Relaxed point defects in TiMoTc2 (Fm-3m)

Each is one defect in a periodic cell, named by the atoms that it adds and removes. Nearby atoms may have rearranged, and its site needn't be the most stable one. Unless it was free, the lattice is the bulk crystal's, which may come from another functional.

One Ti vacancy (Mo16Tc32Ti15), relaxed in r2SCAN:
63
Lattice="-6.1934 6.1934 -6.1934 6.1934 6.1934 -6.1934 6.1934 -6.1934 -6.1934" pbc="T T T"
Tc 4.644 4.644 -13.933
Ti 3.087 3.087 -12.387
Mo 6.193 3.097 -12.387
Mo 3.097 6.193 -12.387
Tc 1.539 1.539 -10.847
Tc 4.648 1.549 -10.838
Tc 7.739 1.549 -10.838
Tc 1.549 4.648 -10.838
Tc 4.644 4.644 -10.841
Tc 1.549 7.739 -10.838
Mo 0 0 -9.351
Ti 3.087 0 -9.3
Mo 6.193 0 -9.29
Ti 9.3 0 -9.3
Ti 0 3.087 -9.3
Mo 3.097 3.097 -9.29
Ti 6.193 3.106 -9.281
Mo 0 6.193 -9.29
Ti 3.106 6.193 -9.281
Ti 0 9.3 -9.3
Tc 1.549 -1.549 -7.739
Tc 4.644 -1.546 -7.742
Tc 7.742 -1.546 -7.742
Tc -1.549 1.549 -7.739
Tc 1.549 1.549 -7.739
Tc 4.644 1.546 -7.742
Tc 7.742 1.546 -7.742
Tc -1.546 4.644 -7.742
Tc 1.546 4.644 -7.742
Tc 4.654 4.654 -7.733
Tc -1.546 7.742 -7.742
Tc 1.546 7.742 -7.742
Mo 6.193 -3.157 -6.193
Ti 3.106 -3.106 -6.193
Ti 0 0 -6.193
Mo 3.097 0 -6.193
Ti 6.193 0 -6.193
Ti -3.106 3.106 -6.193
Mo 0 3.097 -6.193
Ti 3.106 3.106 -6.193
Mo 6.193 3.157 -6.193
Mo -3.157 6.193 -6.193
Ti 0 6.193 -6.193
Mo 3.157 6.193 -6.193
Tc 4.654 -4.654 -4.654
Tc -4.654 4.654 -4.654
Tc 4.654 4.654 -4.654
Tc 1.549 -1.549 -4.648
Tc 4.644 -1.546 -4.644
Tc -1.549 1.549 -4.648
Tc 1.549 1.549 -4.648
Tc 4.644 1.546 -4.644
Tc -1.546 4.644 -4.644
Tc 1.546 4.644 -4.644
Mo 3.097 -3.097 -3.097
Ti 3.087 0 -3.087
Mo -3.097 3.097 -3.097
Ti 0 3.087 -3.087
Mo 3.097 3.097 -3.097
Mo 0 0 -3.036
Tc 1.539 -1.539 -1.539
Tc -1.539 1.539 -1.539
Tc 1.539 1.539 -1.539

One Mo vacancy (Mo15Tc32Ti16), relaxed in r2SCAN:
63
Lattice="-6.1934 6.1934 -6.1934 6.1934 6.1934 -6.1934 6.1934 -6.1934 -6.1934" pbc="T T T"
Tc 4.65 4.649 -17.024
Tc 1.547 1.547 -13.932
Tc 1.546 4.643 -13.932
Tc 4.644 4.644 -13.922
Mo 3.102 -0.007 -12.372
Ti 6.193 0.007 -12.387
Mo -0.007 3.102 -12.372
Ti 3.095 3.094 -12.385
Mo 6.184 3.105 -12.377
Ti 9.288 3.084 -12.386
Ti 0.008 6.193 -12.387
Mo 3.105 6.184 -12.377
Ti 3.084 9.288 -12.386
Tc 1.555 -1.547 -10.836
Tc 4.643 1.539 -10.836
Tc 7.738 1.546 -10.837
Tc -1.547 1.555 -10.836
Tc 1.553 1.552 -10.822
Tc 1.539 4.643 -10.836
Tc 4.629 4.629 -10.823
Tc 7.729 4.644 -10.837
Tc 1.546 7.738 -10.837
Tc 4.644 7.729 -10.837
Mo 3.102 -3.088 -9.295
Ti 6.193 -3.099 -9.278
Mo 0.002 0.002 -9.291
Mo 6.178 -0.007 -9.295
Ti 9.278 -0.001 -9.288
Mo -3.088 3.102 -9.295
Tc 3.093 3.093 -9.286
Ti 6.192 3.094 -9.288
Ti -3.099 6.192 -9.278
Mo -0.007 6.178 -9.295
Ti 3.095 6.192 -9.288
Mo 6.184 6.184 -9.298
Ti -0.001 9.277 -9.288
Ti 3.034 0.08 -9.227
Ti 0.08 3.033 -9.227
Tc 1.548 -1.538 -7.741
Tc 4.642 -1.547 -7.748
Tc -1.538 1.547 -7.741
Tc 7.738 1.547 -7.74
Tc 4.629 1.552 -7.746
Tc -1.547 4.642 -7.748
Tc 1.553 4.629 -7.746
Tc 4.643 4.643 -7.732
Tc 7.738 4.643 -7.74
Tc -1.55 7.74 -7.738
Tc 1.547 7.738 -7.74
Tc 4.643 7.738 -7.74
Ti 0.065 0.065 -6.259
Ti 3.034 3.033 -6.274
Mo 3.097 0.002 -6.196
Mo 0.002 3.097 -6.196
Mo 6.178 3.102 -6.187
Mo 3.102 6.178 -6.187
Tc 1.548 1.547 -4.655
Tc 4.638 -1.544 -4.65
Tc 4.642 1.555 -4.647
Tc -1.544 4.637 -4.65
Tc 1.555 4.642 -4.647
Mo 3.102 3.102 -3.105
Ti 0 0 -0.008

One Tc vacancy (Mo16Tc31Ti16), relaxed in r2SCAN:
63
Lattice="-6.1934 6.1934 -6.1934 6.1934 6.1934 -6.1934 6.1934 -6.1934 -6.1934" pbc="T T T"
Mo 3.104 3.104 -15.475
Tc 1.548 1.548 -13.923
Tc 4.644 1.557 -13.934
Tc 1.557 4.644 -13.934
Tc 4.654 4.654 -13.944
Mo 3.089 0.008 -12.379
Ti 6.202 0.001 -12.386
Mo 0.008 3.089 -12.379
Mo 6.185 3.104 -12.394
Ti 9.282 3.095 -12.386
Ti 0.001 6.202 -12.386
Mo 3.104 6.185 -12.394
Ti 3.095 9.282 -12.386
Ti 0.055 0.055 -12.332
Ti 3.042 3.042 -12.332
Tc 1.548 -1.537 -10.838
Tc 4.644 -1.548 -10.83
Tc -1.537 1.548 -10.838
Tc 4.633 1.548 -10.838
Tc 7.742 1.548 -10.838
Tc -1.548 4.644 -10.83
Tc 1.548 4.633 -10.838
Tc 4.644 4.644 -10.847
Tc 1.548 7.742 -10.838
Mo 3.104 -3.089 -9.283
Mo 0.008 0.008 -9.298
Mo 6.185 -0.007 -9.283
Ti 9.282 0.001 -9.291
Ti 3.042 0.055 -9.345
Ti 0.055 3.042 -9.345
Mo -3.089 3.104 -9.283
Mo 3.089 3.089 -9.298
Ti 6.202 3.095 -9.291
Mo -0.007 6.185 -9.283
Ti 3.095 6.202 -9.291
Mo 6.186 6.186 -9.282
Ti 0.001 9.282 -9.291
Tc 1.548 1.548 -7.753
Tc 4.636 4.636 -7.75
Tc 4.654 -1.557 -7.733
Tc 1.557 -1.548 -7.742
Tc 4.644 1.54 -7.742
Tc 7.742 1.548 -7.742
Tc -1.548 1.557 -7.742
Tc 1.54 4.644 -7.742
Tc 7.733 4.646 -7.741
Tc -1.557 4.654 -7.733
Tc 1.548 7.742 -7.742
Tc 4.646 7.733 -7.741
Ti 0.001 0.001 -6.185
Mo 3.104 -0.007 -6.201
Mo -0.007 3.104 -6.201
Ti 3.095 3.095 -6.185
Mo 6.186 3.105 -6.201
Mo 3.105 6.186 -6.201
Tc 4.646 4.646 -4.653
Tc 1.548 -1.548 -4.645
Tc -1.548 1.548 -4.645
Tc 1.548 1.548 -4.645
Tc 4.645 1.548 -4.645
Tc 1.548 4.645 -4.645
Ti 3.095 0.001 -3.105
Ti 0.001 3.095 -3.105
